Relaxed structures: Fm-3m Al(111) on P6222 NbGe2(0001)

13 cells of Al(111) on 4 of NbGe2(0001), with [13-4] along [11-20]; the film is strained by −2.2% and −2.2% in the plane and +1.9% along its normal. The learned potential PET-MAD placed the film on the substrate, for up to three pairs of terminations. DFT then relaxed up to 6 Å on each side of the interface, with the rest of the substrate held and the rest of the film rigid, and the same atoms of each slab alone.

The interface (Al78Ge48Nb24), relaxed in r2SCAN+rVV10:
150
Lattice="9.9138 0 0 -4.9569 8.5856 0 0 0 40.32" pbc="T T F"
Ge 0.006 1.468 7.449
Ge 4.963 1.468 7.449
Ge 2.458 2.823 7.442
Ge 7.415 2.823 7.442
Ge -2.472 5.761 7.449
Ge 2.485 5.761 7.449
Ge -0.02 7.116 7.442
Ge 4.937 7.116 7.442
Nb 2.479 0 7.673
Nb 7.436 0 7.673
Nb 0.001 4.293 7.673
Nb 4.957 4.293 7.673
Ge 3.76 0.718 9.777
Ge 8.717 0.718 9.777
Nb 1.235 2.145 9.825
Nb 6.192 2.145 9.825
Ge -1.288 3.57 9.771
Ge 3.668 3.57 9.771
Ge 1.281 5.01 9.777
Ge 6.238 5.01 9.777
Nb -1.243 6.438 9.825
Nb 3.714 6.438 9.825
Ge -3.767 7.862 9.771
Ge 1.19 7.862 9.771
Ge 1.214 0.701 12.041
Ge 6.171 0.701 12.041
Nb -1.239 2.146 12.041
Nb 3.718 2.146 12.041
Ge 1.265 3.592 12.041
Ge 6.222 3.592 12.041
Ge -1.265 4.994 12.041
Ge 3.692 4.994 12.041
Nb -3.718 6.439 12.041
Nb 1.239 6.439 12.041
Ge -1.214 7.885 12.041
Ge 3.743 7.885 12.041
Ge -0.007 1.4 14.301
Ge 4.959 1.399 14.301
Ge 2.479 2.89 14.292
Ge 7.433 2.89 14.301
Nb 0.001 4.293 14.303
Nb 4.957 4.295 14.305
Ge -2.48 5.695 14.292
Ge 2.475 5.69 14.305
Ge 0.003 7.181 14.3
Ge 4.955 7.184 14.298
Nb -2.48 8.584 14.3
Nb 2.476 8.582 14.307
Nb 1.252 2.15 16.535
Nb -1.253 6.433 16.532
Nb 3.713 6.438 16.547
Ge 3.756 0.69 16.555
Ge 8.71 0.691 16.57
Nb 6.198 2.147 16.555
Ge -1.273 3.592 16.555
Ge 3.692 3.578 16.565
Ge 1.275 4.976 16.574
Ge 6.234 5.012 16.56
Ge -3.768 7.897 16.558
Ge 1.203 7.875 16.573
Ge 6.293 0.738 18.84
Ge 1.188 0.755 18.822
Nb 3.795 2.099 18.786
Nb -1.216 2.166 18.772
Ge 6.2 3.651 18.849
Ge -1.25 4.976 18.844
Ge 3.749 4.987 18.803
Nb 1.17 6.398 18.8
Nb -3.741 6.498 18.784
Ge -1.233 7.842 18.799
Ge 1.298 3.533 18.885
Ge 3.618 7.821 18.892
Al -2.659 8.386 20.979
Al 4.928 0.499 21.053
Al 0.348 1.81 21.135
Al -0.723 6.413 21.066
Al 7.645 1.138 21.188
Al -1.547 3.715 21.187
Al 4.695 7.69 21.221
Al 2.95 2.515 21.327
Al 5.638 3.064 21.254
Al 1.153 4.555 21.253
Al 3.837 5.114 21.329
Al 6.532 5.647 21.343
Al 1.999 7.152 21.291
Al -1.15 7.962 23.437
Al 1.887 1.338 23.533
Al -0.032 3.344 23.535
Al 6.479 0.031 23.573
Al 9.157 0.69 23.558
Al 4.553 1.974 23.58
Al 7.236 2.651 23.562
Al 2.636 4.019 23.617
Al 5.32 4.613 23.618
Al -1.905 5.304 23.591
Al 0.746 6.008 23.585
Al 3.464 6.638 23.578
Al -3.788 7.29 23.586
Al 0.741 0.222 25.928
Al 3.41 0.883 25.928
Al 6.08 1.543 25.928
Al -1.165 2.204 25.928
Al 1.504 2.864 25.928
Al 4.173 3.525 25.928
Al 6.842 4.185 25.928
Al -0.403 4.845 25.928
Al 2.267 5.506 25.928
Al 4.936 6.166 25.928
Al -2.309 6.827 25.928
Al 0.36 7.487 25.928
Al 3.029 8.148 25.928
Al 4.936 0.442 28.269
Al 7.605 1.103 28.269
Al 0.36 1.763 28.269
Al 3.029 2.424 28.269
Al 5.698 3.084 28.269
Al -1.546 3.745 28.269
Al 1.123 4.405 28.269
Al 3.792 5.066 28.269
Al 6.461 5.726 28.269
Al -0.784 6.386 28.269
Al 1.885 7.047 28.269
Al 4.554 7.707 28.269
Al -2.69 8.368 28.269
Al 9.133 0.658 30.606
Al 1.889 1.318 30.606
Al 4.558 1.978 30.606
Al 7.227 2.639 30.606
Al -0.018 3.299 30.606
Al 2.651 3.96 30.606
Al 5.32 4.62 30.606
Al -1.924 5.281 30.606
Al 0.745 5.941 30.606
Al 3.414 6.601 30.606
Al -3.831 7.262 30.606
Al -1.162 7.922 30.606
Al 1.507 8.583 30.606
Al 0.743 0.212 32.965
Al 3.412 0.873 32.965
Al 6.081 1.533 32.965
Al -1.164 2.194 32.965
Al 1.506 2.854 32.965
Al 4.175 3.515 32.965
Al 6.844 4.175 32.965
Al -0.401 4.836 32.965
Al 2.268 5.496 32.965
Al 4.937 6.156 32.965
Al -2.307 6.817 32.965
Al 0.362 7.477 32.965
Al 3.031 8.138 32.965

The strained slab of Fm-3m Al(111) alone (Al78), relaxed in r2SCAN+rVV10:
78
Lattice="9.9138 0 0 -4.9569 8.5856 0 0 0 25.6" pbc="T T F"
Al 4.96 0.51 6.929
Al 7.629 1.171 6.929
Al 0.384 1.831 6.929
Al 3.053 2.492 6.93
Al 5.723 3.152 6.93
Al -1.522 3.813 6.93
Al 1.147 4.473 6.93
Al 3.816 5.133 6.93
Al 6.485 5.794 6.93
Al -0.76 6.454 6.929
Al 1.909 7.115 6.93
Al 4.579 7.775 6.929
Al -2.666 8.436 6.929
Al 6.485 0.051 9.306
Al 9.154 0.712 9.306
Al 1.909 1.372 9.306
Al 4.578 2.033 9.306
Al 7.247 2.693 9.306
Al 0.003 3.354 9.306
Al 2.672 4.014 9.306
Al 5.341 4.675 9.306
Al -1.904 5.335 9.306
Al 0.766 5.995 9.306
Al 3.434 6.656 9.306
Al -3.81 7.316 9.306
Al -1.141 7.977 9.306
Al 0.766 0.257 11.632
Al 3.436 0.917 11.632
Al 6.105 1.577 11.632
Al -1.14 2.238 11.632
Al 1.529 2.898 11.632
Al 4.198 3.559 11.632
Al 6.867 4.219 11.632
Al -0.377 4.88 11.632
Al 2.292 5.54 11.632
Al 4.961 6.2 11.632
Al -2.284 6.861 11.632
Al 0.385 7.521 11.632
Al 3.054 8.182 11.632
Al 4.961 0.477 13.973
Al 7.63 1.137 13.973
Al 0.385 1.798 13.973
Al 3.054 2.458 13.973
Al 5.723 3.118 13.973
Al -1.521 3.779 13.973
Al 1.148 4.439 13.973
Al 3.817 5.1 13.973
Al 6.486 5.76 13.973
Al -0.759 6.42 13.973
Al 1.91 7.081 13.973
Al 4.579 7.741 13.973
Al -2.665 8.402 13.973
Al 6.489 0.031 16.31
Al 9.159 0.692 16.31
Al 1.914 1.352 16.31
Al 4.583 2.013 16.31
Al 7.252 2.673 16.31
Al 0.007 3.333 16.31
Al 2.676 3.994 16.31
Al 5.345 4.654 16.31
Al -1.899 5.315 16.31
Al 0.77 5.975 16.31
Al 3.439 6.636 16.31
Al -3.806 7.296 16.31
Al -1.137 7.956 16.31
Al 0.768 0.247 18.669
Al 3.437 0.907 18.669
Al 6.106 1.568 18.669
Al -1.139 2.228 18.669
Al 1.531 2.889 18.669
Al 4.2 3.549 18.669
Al 6.869 4.209 18.669
Al -0.376 4.87 18.669
Al 2.293 5.53 18.669
Al 4.962 6.191 18.669
Al -2.282 6.851 18.669
Al 0.387 7.511 18.669
Al 3.056 8.172 18.669
